Relaxed structures from a DFT study of one Ta atom on free-standing monolayer 1H-WS2 with two neighbouring empty S columns

They can include metastable forms and reference structures, such as a clean host or a free molecule. Learned potentials proposed many of the starting structures, and made any amorphous part.

A slab (S50TaW27, net moment 3 μB), relaxed in r2SCAN+rVV10:
78
Lattice="14.2655 8.2362 0 -14.2655 8.2362 0 0 0 17" pbc="T T F"
S -2.226 15.134 6.842
S 0.757 4.064 6.924
S -2.315 4.154 6.879
S -3.964 6.877 6.935
S -0.766 6.874 6.939
S -2.354 9.619 6.932
S 0.833 9.604 6.943
S 10.424 9.597 6.936
S -3.921 12.361 6.932
S -0.71 12.383 6.909
S 2.355 12.404 6.946
S -5.536 4.098 6.954
S 3.956 4.067 6.97
S 2.408 6.838 6.955
S -10.423 6.879 6.98
S -7.169 6.863 6.962
S 5.595 6.855 6.975
S 8.814 6.884 6.977
S -12.042 9.496 6.963
S -8.767 9.599 6.976
S -5.556 9.614 6.954
S 3.998 9.608 6.965
S 7.196 9.609 6.978
S -7.114 12.354 6.967
S 5.54 12.356 6.974
W -0.499 15.721 8.339
W 0.664 2.232 8.506
W -2.282 2.329 8.457
W -7.129 5.031 8.521
W -3.942 5.035 8.482
W -0.774 5.027 8.487
W 2.37 4.993 8.508
W 5.559 5.014 8.528
W -12.075 7.71 8.526
W -8.768 7.774 8.529
W -5.556 7.778 8.509
W -2.364 7.787 8.494
W 0.82 7.773 8.506
W 3.991 7.768 8.524
W 7.203 7.777 8.533
W 10.473 7.793 8.503
W -10.376 10.474 8.532
W -7.144 10.519 8.523
W -3.937 10.532 8.5
W -0.754 10.529 8.492
W 2.394 10.534 8.512
W 5.582 10.52 8.532
W 8.806 10.513 8.526
W -5.489 13.273 8.513
W -2.291 13.285 8.46
W 3.924 13.286 8.527
W 0.782 13.369 8.487
S -2.347 4.101 10.041
S -0.721 12.398 10.046
S 0.761 4.043 10.065
S -5.511 4.119 10.063
S 3.944 4.08 10.074
S 2.391 6.835 10.071
S -10.423 6.873 10.084
S -7.152 6.865 10.078
S -3.951 6.862 10.054
S -0.778 6.864 10.055
S 5.59 6.854 10.083
S 8.843 6.876 10.063
S -12.085 9.493 10.121
S -8.759 9.6 10.082
S -5.536 9.613 10.066
S -2.348 9.62 10.057
S 0.817 9.607 10.064
S 3.981 9.61 10.082
S 7.204 9.61 10.088
S 10.511 9.585 10.112
S -7.1 12.356 10.077
S -3.885 12.374 10.051
S 2.327 12.407 10.07
S 5.543 12.362 10.081
S -2.08 15.14 10.065
Ta -0.947 0.958 10.158

A slab (S50TaW27, net moment 3 μB), relaxed in r2SCAN+rVV10:
78
Lattice="14.2655 8.2362 0 -14.2655 8.2362 0 0 0 17" pbc="T T F"
S 11.99 6.962 6.842
S -5.536 4.139 6.941
S -2.35 4.058 6.943
S -10.37 6.842 6.92
S 8.741 6.88 6.932
S 3.969 9.585 6.934
S 7.149 9.607 6.93
S 10.365 9.65 6.908
S 2.435 12.374 6.879
S 5.566 12.355 6.937
S -0.746 12.451 6.936
S 2.198 1.279 6.959
S 0.742 3.992 6.976
S 3.925 4.064 6.975
S -0.799 6.84 6.972
S 2.355 6.817 6.96
S 5.544 6.838 6.953
S -7.144 6.886 6.952
S -3.95 6.879 6.963
S -8.77 9.613 6.968
S -5.536 9.638 6.974
S -2.35 9.649 6.977
S 0.777 9.614 6.953
S -7.127 12.355 6.966
S -3.9 12.412 6.977
W 13.36 8.166 8.339
W 0.634 2.145 8.521
W -2.302 2.215 8.485
W -7.128 5.044 8.503
W -3.95 5.027 8.51
W -0.802 4.975 8.524
W 2.344 4.976 8.527
W 5.534 5.01 8.521
W 8.746 5.066 8.512
W -12.004 7.677 8.501
W -8.76 7.776 8.504
W -5.547 7.793 8.522
W -2.368 7.795 8.53
W 0.788 7.767 8.519
W 3.953 7.756 8.507
W 7.148 7.78 8.499
W 10.356 7.83 8.46
W -10.388 10.469 8.529
W -7.148 10.527 8.526
W 2.386 10.525 8.481
W 5.558 10.515 8.493
W 8.736 10.539 8.491
W -3.934 10.57 8.531
W -0.763 10.591 8.524
W 0.873 13.317 8.458
W 3.963 13.272 8.484
W -2.284 13.394 8.503
S 10.373 9.634 10.045
S 2.375 12.374 10.04
S -2.361 4.033 10.068
S 0.736 3.993 10.08
S -5.541 4.124 10.062
S 3.929 4.069 10.08
S 7.146 4.129 10.076
S -0.793 6.839 10.079
S 2.365 6.83 10.076
S -10.388 6.858 10.06
S -7.155 6.874 10.069
S -3.957 6.863 10.079
S 5.552 6.856 10.065
S 8.769 6.905 10.05
S 12.067 7.086 10.065
S -12.098 9.476 10.118
S -8.766 9.595 10.071
S -5.539 9.634 10.081
S 0.807 9.625 10.062
S 3.964 9.603 10.053
S 7.153 9.613 10.056
S -2.346 9.654 10.086
S -3.893 12.441 10.062
S 5.552 12.351 10.053
S -0.713 12.529 10.111
Ta 0.355 15.163 10.158

A slab (S50TaW27, net moment 3 μB), relaxed in r2SCAN+rVV10:
78
Lattice="14.2655 8.2362 0 -14.2655 8.2362 0 0 0 17" pbc="T T F"
S -2.336 4.166 6.889
S -3.97 6.885 6.942
S -2.356 9.62 6.944
S -3.914 12.366 6.95
S -0.684 12.393 6.925
S 2.382 12.372 6.935
S -2.296 15.143 6.853
S 0.725 3.974 7.022
S 3.915 4.036 6.998
S -5.552 4.102 6.956
S -10.398 6.842 6.976
S -0.778 6.848 6.968
S 2.376 6.796 6.983
S 5.562 6.827 6.988
S -7.169 6.858 6.964
S 8.774 6.873 6.985
S -12.107 9.427 7.029
S -8.783 9.582 6.986
S -5.561 9.617 6.959
S 0.817 9.579 6.957
S 3.979 9.573 6.971
S 7.165 9.588 6.98
S 10.371 9.607 6.957
S -7.13 12.345 6.979
S 5.547 12.328 6.97
Ta -0.5 15.823 8.299
W -2.362 2.377 8.492
W -7.138 5.022 8.523
W -3.963 5.049 8.492
W -0.809 5.013 8.535
W 5.534 4.988 8.542
W 3.966 7.74 8.54
W -8.762 7.754 8.539
W -5.562 7.78 8.514
W -2.373 7.788 8.511
W 0.803 7.754 8.53
W 7.168 7.759 8.543
W 10.4 7.8 8.526
W -7.153 10.508 8.529
W -3.941 10.533 8.509
W -0.754 10.532 8.503
W 2.388 10.51 8.518
W 5.564 10.497 8.535
W 8.757 10.517 8.533
W 3.947 13.249 8.531
W -5.503 13.27 8.524
W -2.263 13.293 8.468
W 0.873 13.358 8.482
W 2.339 4.96 8.551
W -12.006 7.582 8.554
W -10.392 10.434 8.552
W 0.637 2.153 8.651
S -0.693 12.417 10.045
W -1.155 0.935 10.1
S 0.733 4.027 10.135
S 3.928 4.044 10.098
S -5.536 4.125 10.072
S -2.4 4.131 10.082
S -10.377 6.817 10.121
S 2.371 6.815 10.099
S 5.563 6.828 10.097
S -7.148 6.856 10.084
S -3.967 6.874 10.067
S -0.799 6.865 10.086
S 8.795 6.862 10.083
S -12.026 9.436 10.147
S -8.76 9.582 10.091
S -5.542 9.614 10.073
S -2.352 9.628 10.069
S 0.805 9.599 10.077
S 3.966 9.587 10.091
S 7.169 9.595 10.098
S 10.42 9.606 10.13
S -7.111 12.341 10.086
S 5.551 12.334 10.089
S -3.875 12.38 10.052
S 2.344 12.379 10.08
S -2.158 15.151 10.063

A slab (S50TaW27, net moment 3 μB), relaxed in r2SCAN+rVV10:
78
Lattice="14.2655 8.2362 0 -14.2655 8.2362 0 0 0 17" pbc="T T F"
S 11.869 6.864 6.825
S -12.852 8.986 6.799
S -5.546 4.13 7.012
S -2.341 4.161 6.958
S -0.769 6.843 7.03
S 2.385 6.797 7.041
S 5.558 6.836 7.024
S -10.369 6.854 7.035
S -7.167 6.881 7.031
S -3.959 6.896 7.002
S 8.76 6.881 7.012
S -5.545 9.621 7.008
S -2.337 9.626 6.994
S 0.828 9.585 7.011
S 3.979 9.584 7.019
S 7.157 9.602 7.015
S 10.345 9.625 6.987
S -7.121 12.349 7.015
S 5.564 12.338 7.015
S -3.91 12.367 6.983
S -0.667 12.41 6.96
S 2.397 12.38 6.996
S 0.758 3.991 7.069
S 3.921 4.022 7.061
S -8.793 9.593 7.053
Ta -0.363 15.935 7.782
W -0.739 10.552 8.546
W -2.255 13.314 8.488
W 0.912 13.393 8.525
W -2.41 2.361 8.551
W -7.133 5.034 8.58
W -0.796 5.001 8.593
W 2.363 4.954 8.607
W 5.548 5.001 8.579
W -3.957 5.061 8.554
W -11.984 7.51 8.6
W 3.974 7.75 8.586
W -8.762 7.78 8.609
W -5.549 7.794 8.572
W -2.362 7.796 8.568
W 0.811 7.76 8.588
W 7.164 7.769 8.574
W 10.381 7.813 8.562
W -7.134 10.519 8.573
W -3.926 10.545 8.551
W 2.397 10.519 8.574
W 5.565 10.506 8.58
W 8.742 10.53 8.574
W -5.497 13.281 8.554
W 3.978 13.252 8.583
W 0.722 2.179 8.681
W -10.338 10.46 8.652
W -1.05 0.72 9.796
S -5.531 4.132 10.127
S -2.392 4.118 10.144
S 2.385 6.821 10.149
S 5.574 6.838 10.137
S -7.139 6.871 10.143
S -3.955 6.887 10.128
S -0.789 6.861 10.139
S 8.785 6.872 10.112
S -11.988 9.429 10.13
S -5.521 9.635 10.124
S -2.335 9.649 10.115
S 0.807 9.615 10.128
S 3.972 9.593 10.143
S 7.165 9.599 10.139
S 5.567 12.334 10.146
S -7.093 12.356 10.123
S -3.859 12.401 10.081
S 2.362 12.393 10.136
S -0.68 12.46 10.072
S -2.27 15.121 10.134
S 0.754 4.037 10.201
S 3.97 4.059 10.171
S -10.362 6.807 10.199
S -8.724 9.61 10.173
S 10.369 9.61 10.162

A slab (S50TaW27, net moment 3 μB), relaxed in r2SCAN+rVV10:
78
Lattice="14.2655 8.2362 0 -14.2655 8.2362 0 0 0 17" pbc="T T F"
S -2.315 15.134 6.818
S 3.878 4.005 7.021
S -5.533 4.12 6.99
S -2.35 4.107 6.974
S 0.707 4.082 6.957
S -10.375 6.803 6.958
S 2.368 6.824 6.998
S 5.555 6.824 7
S -7.17 6.872 6.999
S -3.972 6.884 6.993
S -0.807 6.895 6.989
S 8.789 6.887 6.995
S -12.364 9.33 6.986
S -8.856 9.589 7.022
S -5.576 9.632 7
S 0.804 9.618 6.99
S 3.978 9.588 6.993
S 7.184 9.591 6.986
S 10.444 9.65 6.99
S -2.366 9.659 6.986
S -7.146 12.345 7
S 5.57 12.323 6.99
S -3.904 12.401 6.995
S 2.384 12.381 6.974
S -0.684 12.452 6.99
Ta 13.989 8.076 7.359
W -2.182 2.349 8.538
W -3.951 5.04 8.55
W -2.385 7.82 8.55
W 7.175 7.763 8.546
W 10.437 7.827 8.524
W 2.391 10.527 8.55
W 8.779 10.526 8.542
W -3.953 10.565 8.546
W -0.759 10.573 8.542
W -5.513 13.287 8.543
W -2.265 13.358 8.525
W 0.945 13.404 8.539
W 3.756 2.167 8.555
W 0.484 2.386 8.597
W -7.129 5.027 8.553
W 2.317 4.975 8.559
W 5.51 4.984 8.553
W -0.816 5.057 8.557
W -11.956 7.459 8.598
W -8.797 7.752 8.56
W -5.569 7.792 8.553
W 0.791 7.782 8.552
W 3.966 7.75 8.552
W -7.193 10.513 8.553
W 5.582 10.493 8.55
W 3.974 13.234 8.558
W -0.187 16.36 9.667
S 3.882 4.006 10.092
S -5.528 4.112 10.106
S -2.357 4.095 10.125
S 2.369 6.833 10.11
S 5.562 6.828 10.102
S -7.162 6.869 10.111
S -3.97 6.882 10.109
S -0.809 6.902 10.116
S 8.813 6.894 10.081
S -8.853 9.592 10.093
S -5.57 9.635 10.103
S 0.799 9.625 10.106
S 3.977 9.59 10.109
S 7.192 9.589 10.106
S 10.455 9.64 10.077
S -2.363 9.666 10.107
S 5.575 12.317 10.117
S -7.136 12.35 10.101
S -3.886 12.418 10.081
S 2.37 12.38 10.126
S -0.688 12.466 10.078
S 0.707 4.109 10.181
S -10.353 6.791 10.182
S -12.355 9.337 10.171
S -2.232 15.181 10.174

A slab (S50TaW27, net moment 3 μB), relaxed in r2SCAN+rVV10:
78
Lattice="14.2655 8.2362 0 -14.2655 8.2362 0 0 0 17" pbc="T T F"
S 0.714 4.096 6.802
S 3.96 4.113 6.829
S -10.391 6.87 6.799
S -8.767 9.645 6.831
S -0.758 12.412 6.84
S 2.172 1.376 6.873
S -5.536 4.129 6.873
S -2.353 4.087 6.865
S 7.154 4.153 6.879
S -7.166 6.892 6.851
S -3.972 6.881 6.858
S -0.801 6.892 6.855
S 2.38 6.854 6.859
S 5.583 6.874 6.878
S 8.81 6.931 6.921
S 11.963 6.949 6.869
S -5.557 9.645 6.864
S -2.37 9.643 6.862
S 0.813 9.617 6.875
S 3.986 9.604 6.874
S 7.188 9.626 6.887
S 10.45 9.654 6.928
S 2.371 12.342 6.858
S -3.921 12.41 6.889
S 5.547 12.358 6.863
W 0.1 15.199 7.2
W 3.889 2.29 8.35
W -12.018 7.768 8.318
W 0.51 2.34 8.401
W 2.355 4.994 8.393
W 5.542 5.035 8.428
W -7.14 5.059 8.413
W -3.958 5.054 8.427
W -0.801 5.057 8.418
W 8.753 5.072 8.447
W -8.794 7.806 8.394
W -5.567 7.804 8.415
W -2.385 7.804 8.421
W 0.793 7.779 8.422
W 3.975 7.77 8.43
W -7.161 10.541 8.422
W -0.776 10.543 8.428
W 2.404 10.515 8.449
W 5.571 10.529 8.434
W -3.956 10.557 8.427
W -2.309 13.321 8.44
W 3.933 13.283 8.409
W -2.213 2.332 8.475
W 7.169 7.801 8.451
W 10.403 7.864 8.514
W 8.768 10.557 8.455
W 0.842 13.204 8.452
Ta 13.618 8.189 9.214
S 3.91 4.061 9.949
S -10.431 6.897 9.932
S -8.823 9.621 9.94
S -2.347 4.124 10.005
S 0.75 4.066 9.966
S 7.134 4.132 9.986
S -5.551 4.162 9.99
S 2.375 6.825 9.971
S -7.187 6.904 9.96
S -3.977 6.891 9.982
S -0.8 6.886 9.986
S 5.559 6.86 9.994
S 8.755 6.904 10.019
S -5.567 9.633 9.977
S -2.372 9.634 9.986
S 0.803 9.605 9.99
S 3.992 9.596 10
S 7.168 9.636 10.008
S 10.414 9.692 10.041
S -3.927 12.383 9.989
S -0.757 12.383 10.015
S 2.434 12.365 10.045
S 5.542 12.386 9.972
S 1.352 0.847 10.201
S -2.386 15.085 10.177

A slab (S50TaW27, net moment 3 μB), relaxed in r2SCAN+rVV10:
78
Lattice="14.2655 8.2362 0 -14.2655 8.2362 0 0 0 17" pbc="T T F"
S 1.035 0.651 6.78
S -0.715 12.472 6.915
W 0.156 14.905 6.91
S 0.722 4.102 6.974
S -5.541 4.157 7.04
S -2.379 4.156 7.024
S 7.136 4.152 7.04
S -10.356 6.837 6.959
S -7.174 6.908 7.035
S -3.981 6.92 7.019
S -0.796 6.921 7.012
S 12.027 7.02 6.967
S 0.835 9.615 7.03
S 4 9.584 7.049
S 7.186 9.621 7.047
S -5.57 9.666 7.021
S -2.358 9.674 7.004
S 10.422 9.706 7.049
S 2.43 12.304 7.019
S 5.586 12.339 7.032
S -3.916 12.439 7.013
S 3.894 4.036 7.073
S 2.384 6.833 7.051
S 5.57 6.854 7.051
S 8.809 6.945 7.057
S -8.847 9.632 7.064
W 0.396 2.384 8.544
W -12.019 7.481 8.467
W -2.269 13.362 8.542
W -2.269 2.414 8.622
W 2.332 4.985 8.605
W 5.528 5.019 8.6
W -7.131 5.065 8.594
W -3.97 5.099 8.596
W -0.816 5.094 8.577
W 8.766 5.09 8.583
W -8.806 7.798 8.585
W -5.568 7.834 8.581
W -2.382 7.842 8.571
W 0.794 7.793 8.592
W 3.979 7.758 8.61
W 7.177 7.796 8.606
W 10.435 7.901 8.615
W -7.172 10.548 8.584
W 2.419 10.505 8.617
W 5.587 10.517 8.608
W -3.943 10.596 8.563
W -0.744 10.581 8.557
W 8.766 10.567 8.607
W 0.939 13.23 8.599
W 3.982 13.248 8.581
W 3.834 2.243 8.655
Ta 13.55 8.154 8.682
S 1.983 1.179 9.911
S 7.151 4.145 10.139
S -10.427 6.838 10.134
S -7.177 6.917 10.138
S -3.974 6.94 10.146
S -0.811 6.923 10.146
S 8.812 6.924 10.145
S 0.79 9.63 10.15
S -5.55 9.674 10.131
S -2.35 9.687 10.12
S -3.879 12.439 10.111
S -0.719 12.44 10.125
S 0.688 4.077 10.176
S 3.912 4.067 10.172
S -5.541 4.168 10.158
S -2.366 4.185 10.183
S 2.364 6.837 10.157
S 5.575 6.848 10.164
S 12.07 6.968 10.185
S -8.808 9.629 10.161
S 4.002 9.585 10.176
S 7.185 9.621 10.171
S 10.422 9.702 10.184
S 2.478 12.351 10.22
S 5.576 12.363 10.157

A slab (S50TaW27, net moment 5 μB), relaxed in r2SCAN+rVV10:
78
Lattice="14.2655 8.2362 0 -14.2655 8.2362 0 0 0 17" pbc="T T F"
S -13.164 8.816 6.744
Ta -1.278 0.942 6.801
S -2.197 15.149 6.95
S 8.792 6.885 7.049
S 10.401 9.648 6.98
S 0.756 4 7.065
S 3.922 4.032 7.115
S -2.378 4.148 7.075
S -5.542 4.165 7.08
S 2.381 6.806 7.091
S 5.567 6.847 7.071
S -10.413 6.904 7.089
S -7.176 6.904 7.105
S -3.969 6.899 7.095
S -0.785 6.877 7.086
S -8.808 9.616 7.125
S -5.549 9.637 7.094
S -2.35 9.642 7.085
S 0.817 9.608 7.084
S 3.97 9.6 7.072
S 7.163 9.623 7.054
S -7.114 12.36 7.083
S -3.88 12.393 7.081
S -0.683 12.421 7.079
S 2.359 12.4 7.086
S 5.55 12.37 7.071
W 0.537 2.212 8.591
W -0.796 5.028 8.641
W 5.546 5.018 8.636
W -7.14 5.051 8.643
W -12.073 7.562 8.648
W 0.808 7.77 8.644
W 3.977 7.759 8.632
W 7.186 7.786 8.609
W 10.426 7.834 8.572
W -7.148 10.535 8.649
W 2.395 10.529 8.643
W 5.566 10.524 8.622
W 8.762 10.55 8.607
W -3.933 10.562 8.642
W -0.75 10.556 8.64
W -5.488 13.301 8.62
W -2.25 13.339 8.627
W 3.953 13.281 8.635
W -0.491 15.853 8.58
W -2.346 2.379 8.656
W 2.352 4.95 8.651
W -3.959 5.066 8.659
W -8.789 7.801 8.668
W -5.561 7.808 8.656
W -2.368 7.808 8.65
W -10.366 10.485 8.715
W 0.869 13.375 8.662
S 8.827 6.911 10.148
S -12.124 9.458 10.075
S 0.711 3.998 10.198
S -5.545 4.119 10.196
S 3.952 4.076 10.229
S 7.167 4.146 10.187
S -10.42 6.843 10.231
S 2.386 6.816 10.193
S -7.168 6.883 10.21
S -3.965 6.901 10.216
S -0.777 6.872 10.202
S 5.589 6.863 10.18
S 12.124 7.007 10.156
S -8.76 9.626 10.24
S -5.541 9.65 10.207
S 0.816 9.611 10.201
S 3.986 9.598 10.192
S 7.182 9.618 10.169
S 10.387 9.618 10.171
S -2.349 9.651 10.207
S -3.878 12.423 10.18
S -0.695 12.435 10.207
S 2.382 12.394 10.223
S 5.549 12.35 10.192
S -2.335 4.177 10.256
